Relaxed surfaces of LaMnSi2 (Cmcm)

Miller indices refer to the conventional cell with roughly a = 4.2 Å, b = 17.7 Å, c = 4.1 Å. A slab's termination, or an adsorbate's site, needn't be the most stable one. Unless it was free, the lattice is the bulk crystal's, which may come from another functional.

A (010) slab with N added as an adsorbate (16 La, 16 Mn, 1 N and 32 Si atoms, net moment 0.6 μB), relaxed in r2SCAN with the first 32 atoms held:
65
Lattice="0 8.5357 0 -8.3189 -4.2678 0 0 0 32.0368" pbc="T T F"
Si -7.279 -2.134 6.853
Si -7.279 2.134 6.853
Si -3.12 2.134 6.853
Si -3.12 6.402 6.853
Mn -5.199 -2.134 8.006
Mn -7.279 0 7.957
Mn -3.12 0 7.957
Mn -5.199 2.134 8.006
Mn -1.04 2.134 8.006
Mn -7.279 4.268 7.957
Mn -3.12 4.268 7.957
Mn -1.04 6.402 8.006
Si -5.199 0 9.346
Si -1.04 0 9.346
Si -5.199 4.268 9.346
Si -1.04 4.268 9.346
La -7.279 -2.134 10.598
La -7.279 2.134 10.598
La -3.12 2.134 10.598
La -3.12 6.402 10.598
Si -5.199 0 11.771
Si -1.04 0 11.771
Si -5.199 4.268 11.771
Si -1.04 4.268 11.771
Si -7.279 0 12.947
Si -3.12 0 12.947
Si -7.279 4.268 12.947
Si -3.12 4.268 12.947
La -5.199 -2.134 14.12
La -5.199 2.134 14.12
La -1.04 2.134 14.12
La -1.04 6.402 14.12
Si -7.279 -0.001 15.413
Si -3.12 0 15.408
Si -7.279 4.269 15.413
Si -3.12 4.268 15.408
Mn -7.279 -2.134 16.757
Mn -5.194 0.01 16.799
Mn -1.045 -0.01 16.799
Mn -7.279 2.134 16.784
Mn -3.124 2.134 16.774
Mn -5.194 4.258 16.799
Mn -1.045 4.278 16.799
Mn -3.115 6.402 16.774
Si -5.197 -2.134 18.14
Si -1.042 2.134 18.14
Si -5.188 2.134 18.179
Si -1.052 6.402 18.179
La -7.279 0.021 19.407
La -7.279 4.247 19.407
La -3.12 0 19.459
La -3.12 4.268 19.459
Si -5.09 -2.134 20.582
Si -1.149 2.134 20.582
Si -5.213 2.134 20.71
Si -1.026 6.402 20.71
Si -7.279 -2.134 21.565
Si -7.279 2.134 22.013
Si -3.171 2.134 21.984
Si -3.068 6.402 21.984
La -5.362 -0.18 22.835
La -0.877 0.18 22.835
La -0.877 4.088 22.835
La -5.362 4.448 22.835
N -7.279 -2.134 23.31

A (010) slab (16 La, 16 Mn and 32 Si atoms, net moment 0.4 μB), relaxed in r2SCAN with the first 32 atoms held:
64
Lattice="0 8.5357 0 -8.3189 -4.2678 0 0 0 32.0368" pbc="T T F"
Si -7.279 -2.134 6.853
Si -7.279 2.134 6.853
Si -3.12 2.134 6.853
Si -3.12 6.402 6.853
Mn -5.199 -2.134 8.006
Mn -7.279 0 7.957
Mn -3.12 0 7.957
Mn -5.199 2.134 8.006
Mn -1.04 2.134 8.006
Mn -7.279 4.268 7.957
Mn -3.12 4.268 7.957
Mn -1.04 6.402 8.006
Si -5.199 0 9.346
Si -1.04 0 9.346
Si -5.199 4.268 9.346
Si -1.04 4.268 9.346
La -7.279 -2.134 10.598
La -7.279 2.134 10.598
La -3.12 2.134 10.598
La -3.12 6.402 10.598
Si -5.199 0 11.771
Si -1.04 0 11.771
Si -5.199 4.268 11.771
Si -1.04 4.268 11.771
Si -7.279 0 12.947
Si -3.12 0 12.947
Si -7.279 4.268 12.947
Si -3.12 4.268 12.947
La -5.199 -2.134 14.12
La -5.199 2.134 14.12
La -1.04 2.134 14.12
La -1.04 6.402 14.12
Si -7.281 0 15.41
Si -3.122 0.001 15.41
Si -7.281 4.268 15.411
Si -3.122 4.268 15.41
Mn -7.28 -2.133 16.774
Mn -5.202 0.002 16.802
Mn -1.042 -0.002 16.801
Mn -7.28 2.134 16.77
Mn -3.122 2.134 16.774
Mn -5.202 4.266 16.802
Mn -1.042 4.271 16.801
Mn -3.12 6.402 16.774
Si -5.198 -2.134 18.154
Si -5.2 2.134 18.158
Si -1.043 2.134 18.153
Si -1.042 6.402 18.157
La -7.281 0.004 19.447
La -3.122 0 19.449
La -7.281 4.265 19.448
La -3.122 4.269 19.449
Si -5.201 -2.134 20.639
Si -5.2 2.135 20.641
Si -1.044 2.134 20.639
Si -1.044 6.403 20.641
Si -7.281 -2.134 21.906
Si -7.281 2.135 21.907
Si -3.122 2.134 21.913
Si -3.121 6.403 21.911
La -5.203 0 22.803
La -1.041 0 22.804
La -5.202 4.269 22.804
La -1.041 4.269 22.803
